Relaxed surfaces of Ni3Se8 (R-3)

Miller indices refer to the conventional cell with roughly a = 8.5 Å, c = 10.1 Å. A slab's termination, or an adsorbate's site, needn't be the most stable one. Unless it was free, the lattice is the bulk crystal's, which may come from another functional.

A (10-11) slab with O added as an adsorbate (6 Ni, 1 O and 16 Se atoms), relaxed in RPBE with the first 11 atoms held:
23
Lattice="-0.0944 6.0334 0 -6.0374 0 0 0 0 24.4827" pbc="T T F"
Se -4.116 3.601 5.638
Se -5.463 0.491 5.734
Se -2.369 1.867 5.808
Ni -0.186 2.696 6.501
Ni -3.358 5.752 6.516
Se -1.024 5.021 6.999
Se -5.659 2.078 8.765
Se -4.051 5.171 8.773
Ni -0.308 5.817 9.488
Se -2.508 0.431 10.202
Se -0.9 3.524 10.21
Se -5.502 0.54 11.779
Se -3.948 3.578 11.908
Ni -0.203 2.836 12.5
Ni -3.238 5.866 12.529
Se -2.465 2.116 13.171
Se -0.952 5.128 13.25
Se -5.53 2.153 14.878
Se -3.922 5.286 14.892
Ni -0.11 5.883 15.451
Se -2.928 0.898 16.383
Se -0.512 3.681 16.35
O -1.341 0.263 16.78

A (10-11) slab with O added as an adsorbate (6 Ni, 1 O and 16 Se atoms), relaxed in RPBE with the first 11 atoms held:
23
Lattice="-0.0944 6.0334 0 -6.0374 0 0 0 0 24.4827" pbc="T T F"
Se -4.116 3.601 5.638
Se -5.463 0.491 5.734
Se -2.369 1.867 5.808
Ni -0.186 2.696 6.501
Ni -3.358 5.752 6.516
Se -1.024 5.021 6.999
Se -5.659 2.078 8.765
Se -4.051 5.171 8.773
Ni -0.308 5.817 9.488
Se -2.508 0.431 10.202
Se -0.9 3.524 10.21
Se -5.473 0.562 11.756
Se -3.943 3.574 11.906
Ni -0.193 2.858 12.512
Ni -3.24 5.869 12.527
Se -2.455 2.132 13.176
Se -0.938 5.157 13.207
Se -5.555 2.223 14.925
Se -3.918 5.369 14.853
Ni -0.225 5.945 15.361
Se -2.181 0.596 16.431
Se -0.588 3.79 16.356
O -2.404 5.742 17.836

A (10-11) slab with O added as an adsorbate (6 Ni, 1 O and 16 Se atoms), relaxed in RPBE with the first 11 atoms held:
23
Lattice="-0.0944 6.0334 0 -6.0374 0 0 0 0 24.4827" pbc="T T F"
Se -4.116 3.601 5.638
Se -5.463 0.491 5.734
Se -2.369 1.867 5.808
Ni -0.186 2.696 6.501
Ni -3.358 5.752 6.516
Se -1.024 5.021 6.999
Se -5.659 2.078 8.765
Se -4.051 5.171 8.773
Ni -0.308 5.817 9.488
Se -2.508 0.431 10.202
Se -0.9 3.524 10.21
Se -5.493 0.581 11.753
Se -3.959 3.6 11.87
Ni -0.216 2.888 12.516
Ni -3.278 5.899 12.513
Se -2.524 2.162 13.194
Se -0.964 5.162 13.188
Se -5.517 2.298 14.814
Se -3.892 5.371 14.928
Ni -0.101 0.027 15.285
Se -2.248 0.654 16.186
Se -0.667 3.981 16.441
O -5.673 3.986 17.742

A (10-11) slab (6 Ni and 16 Se atoms, net moment 0.8 μB), relaxed in RPBE with the first 11 atoms held:
22
Lattice="-0.0944 6.0334 0 -6.0374 0 0 0 0 24.4827" pbc="T T F"
Se -4.116 3.601 5.638
Se -5.463 0.491 5.734
Se -2.369 1.867 5.808
Ni -0.186 2.696 6.501
Ni -3.358 5.752 6.516
Se -1.024 5.021 6.999
Se -5.659 2.078 8.765
Se -4.051 5.171 8.773
Ni -0.308 5.817 9.488
Se -2.508 0.431 10.202
Se -0.9 3.524 10.21
Se -5.484 0.566 11.767
Se -3.949 3.569 11.896
Ni -0.209 2.85 12.523
Ni -3.261 5.876 12.526
Se -2.499 2.13 13.202
Se -0.943 5.147 13.191
Se -5.539 2.255 14.924
Se -3.912 5.344 14.923
Ni -0.223 5.988 15.362
Se -2.269 0.553 16.254
Se -0.674 3.83 16.303
